Relaxed point defects in Sr3Sc2Cu2Te2O5 (I4/mmm)

Each is one defect in a periodic cell, named by the atoms that it adds and removes. Nearby atoms may have rearranged, and its site needn't be the most stable one. Unless it was free, the lattice is the bulk crystal's, which may come from another functional.

Sc in place of one Cu atom (Cu17O45Sc19Sr27Te18, charge +2), loosely relaxed in r2SCAN:
126
Lattice="12.4669 0 0 0 12.4669 0 6.2334 6.2334 14.0274" pbc="T T T"
Sr 6.229 6.111 0.079
Sr 6.23 10.514 0.079
Sc 12.465 4.13 1.934
Sc 4.139 4.171 1.943
Sc 8.325 4.171 1.942
Sc 12.468 8.31 1.936
Sc 4.139 12.446 1.942
Sc 8.324 12.447 1.941
Sc 12.465 12.489 1.936
Sc 4.161 8.309 1.952
Sc 8.299 8.309 1.952
O 4.178 2.075 2.086
O 8.287 2.075 2.082
O 6.231 8.307 2.15
O 2.072 4.154 2.225
O 6.232 4.178 2.153
O 10.391 4.155 2.227
O 4.157 6.245 2.233
O 8.31 6.246 2.237
O 12.466 6.214 2.152
O 2.072 8.308 2.195
O 10.394 8.307 2.175
O 4.155 10.371 2.232
O 8.31 10.37 2.237
O 12.468 10.404 2.15
O 6.232 12.435 2.155
O 2.072 12.463 2.231
O 10.391 12.461 2.229
O 12.465 2.076 2.372
Sr 2.111 2.077 3.635
Sr 6.232 2.076 3.615
Sr 10.351 2.077 3.635
Sr 6.234 6.249 3.707
Sr 2.087 6.252 3.656
Sr 10.379 6.253 3.655
Sr 2.087 10.367 3.657
Sr 6.232 10.368 3.707
Sr 10.379 10.366 3.655
Te 4.166 4.163 5.347
Te 8.3 4.169 5.341
Te 12.471 8.316 5.328
Te 4.158 12.462 5.345
Te 8.3 12.462 5.341
Te 12.471 4.293 5.447
Te 4.151 8.308 5.393
Te 8.327 8.312 5.398
Te 12.469 12.339 5.439
Cu 4.345 14.55 6.891
Cu 8.118 14.552 6.884
Cu 6.236 4.155 6.994
Cu 10.307 4.239 6.997
Cu 14.635 4.251 7.012
Cu 4.162 6.239 7.002
Cu 8.349 6.237 7
Cu 6.245 8.34 7.009
Cu 10.425 8.305 7.016
Cu 14.532 8.343 7.009
Cu 4.158 10.388 6.99
Cu 8.338 10.402 6.985
Cu 10.307 12.381 7
Cu 14.626 12.368 7.015
Cu 6.224 12.478 6.978
Sc 12.47 14.548 7
Cu 12.471 6.473 7.129
Cu 12.469 10.185 7.118
Te 6.243 6.229 8.601
Te 6.24 10.41 8.606
Te 10.274 14.543 8.571
Te 14.654 14.544 8.57
Te 10.385 6.245 8.668
Te 14.563 6.261 8.659
Te 10.378 10.369 8.66
Te 14.562 10.372 8.671
Te 6.231 14.546 8.657
Sr 8.301 8.311 10.29
Sr 16.635 8.311 10.293
Sr 8.276 12.44 10.341
Sr 16.655 12.443 10.347
Sr 8.276 16.647 10.344
Sr 16.655 16.648 10.344
Sr 12.465 8.31 10.387
Sr 12.465 12.445 10.366
Sr 12.468 16.642 10.366
O 6.233 8.31 11.692
O 10.363 12.48 11.73
O 14.565 12.48 11.728
O 10.365 16.606 11.73
O 14.566 16.606 11.73
O 12.464 6.22 11.848
O 8.308 6.26 11.814
O 16.623 6.26 11.817
O 8.307 10.361 11.815
O 12.463 10.399 11.845
O 16.622 10.362 11.818
O 8.302 14.542 11.768
O 12.463 14.543 11.773
O 16.63 14.543 11.792
O 10.403 8.31 11.939
O 14.523 8.31 11.943
O 6.232 12.444 11.866
O 6.231 16.64 11.867
Sc 10.388 14.543 12.044
Sc 14.538 14.542 12.045
Sc 10.373 6.211 12.065
Sc 14.553 6.213 12.066
Sc 6.233 6.252 12.059
Sc 6.232 10.366 12.058
Sc 10.372 10.41 12.063
Sc 14.553 10.409 12.064
Sc 6.235 14.542 12.056
Sr 8.238 8.31 13.919
Sr 16.69 8.309 13.912
O 6.233 6.506 14.015
Sr 12.451 8.326 14.004
O 6.231 10.111 14.014
O 10.394 10.588 14.016
O 14.539 10.602 14.017
Sr 8.365 12.547 14.02
Sr 16.551 12.542 14.019
O 6.264 14.54 14.01
O 10.244 14.539 14.007
O 14.668 14.537 14.007
Sr 8.367 16.54 14.016
Sr 16.548 16.544 14.017
O 10.384 18.488 14.017
O 14.548 18.476 14.017

Sc in place of one Cu atom (Cu17O45Sc19Sr27Te18, charge +1, atomic moments summing to 0.7 μB), loosely relaxed in r2SCAN:
126
Lattice="12.4669 0 0 0 12.4669 0 6.2334 6.2334 14.0274" pbc="T T T"
Sr 6.225 6.113 0.06
Sr 6.229 10.52 0.056
Sc 12.463 4.134 1.94
Sc 4.145 4.166 1.949
Sc 8.318 4.166 1.948
Sc 12.468 8.309 1.938
Sc 4.138 12.452 1.949
Sc 8.312 12.455 1.944
Sc 12.462 12.485 1.942
Sc 4.16 8.312 1.957
Sc 8.295 8.308 1.955
O 4.178 2.076 2.104
O 8.282 2.077 2.1
O 12.467 6.216 2.126
O 12.466 10.4 2.124
O 2.077 4.151 2.19
O 6.233 4.177 2.183
O 10.386 4.153 2.21
O 4.156 6.245 2.22
O 8.309 6.244 2.236
O 2.073 8.308 2.205
O 6.228 8.309 2.161
O 10.392 8.306 2.171
O 4.151 10.375 2.233
O 8.306 10.373 2.225
O 6.226 12.437 2.176
O 2.071 12.468 2.22
O 10.381 12.464 2.184
O 12.462 2.077 2.354
Sr 6.228 2.075 3.637
Sr 2.09 2.081 3.657
Sr 10.369 2.071 3.654
Sr 2.087 6.245 3.661
Sr 6.234 6.243 3.71
Sr 10.384 6.245 3.66
Sr 2.079 10.371 3.666
Sr 6.226 10.376 3.708
Sr 10.376 10.37 3.651
Te 12.47 8.307 5.334
Te 8.286 12.464 5.34
Te 4.169 4.159 5.354
Te 8.312 4.155 5.357
Te 12.488 4.288 5.388
Te 4.149 8.311 5.395
Te 8.326 8.312 5.389
Te 12.426 12.322 5.367
Te 4.136 12.467 5.355
Cu 4.306 14.542 6.932
Cu 8.193 14.538 6.934
Cu 6.239 4.15 7.001
Cu 10.349 4.165 7.014
Cu 14.627 4.268 7.016
Cu 4.161 6.23 6.995
Cu 8.356 6.229 6.993
Cu 6.25 8.343 7.007
Cu 10.434 8.262 7.007
Cu 14.518 8.356 7.007
Cu 4.159 10.407 6.987
Cu 8.349 10.405 6.985
Cu 10.306 12.361 6.991
Cu 14.549 12.445 7.002
Cu 6.215 12.497 6.97
Sc 12.474 14.534 7.01
Cu 12.48 6.373 7.074
Cu 12.479 10.255 7.061
Te 6.244 6.231 8.6
Te 10.391 10.347 8.649
Te 6.242 10.417 8.602
Te 14.558 10.402 8.649
Te 10.264 14.498 8.631
Te 14.684 14.586 8.626
Te 10.394 6.218 8.656
Te 14.559 6.279 8.658
Te 6.247 14.547 8.657
Sr 8.311 8.307 10.295
Sr 16.629 8.321 10.297
Sr 8.288 12.438 10.344
Sr 16.651 12.454 10.343
Sr 8.285 16.639 10.335
Sr 12.469 8.311 10.363
Sr 12.467 12.458 10.352
Sr 12.476 16.627 10.351
Sr 16.653 16.651 10.351
O 6.234 8.313 11.683
O 14.563 12.48 11.743
O 10.37 16.607 11.741
O 12.465 6.22 11.824
O 8.312 6.256 11.811
O 16.623 6.264 11.831
O 8.312 10.362 11.827
O 12.466 10.399 11.818
O 16.62 10.369 11.821
O 10.37 12.474 11.766
O 8.304 14.542 11.781
O 12.463 14.544 11.793
O 16.635 14.546 11.821
O 14.567 16.615 11.767
O 10.408 8.307 11.915
O 14.523 8.316 11.919
O 6.235 12.445 11.867
O 6.236 16.644 11.87
Sc 10.387 14.543 12.045
Sc 14.539 14.546 12.043
Sc 10.379 6.214 12.058
Sc 14.547 6.224 12.062
Sc 6.237 6.258 12.058
Sc 6.232 10.366 12.059
Sc 10.381 10.403 12.059
Sc 14.548 10.409 12.059
Sc 6.239 14.544 12.057
Sr 16.695 8.304 13.948
O 6.245 6.511 14.015
Sr 8.234 8.317 13.951
Sr 12.442 8.336 14.002
O 18.691 10.111 14.014
O 10.441 10.539 14.018
O 14.507 10.576 14.017
Sr 16.548 12.546 14.02
Sr 8.359 12.555 14.023
O 6.285 14.536 14.011
O 14.655 14.534 14.011
O 10.244 14.551 14.013
Sr 8.359 16.54 14.02
Sr 16.53 16.556 14.017
O 10.405 18.518 14.017
O 14.513 18.514 14.017
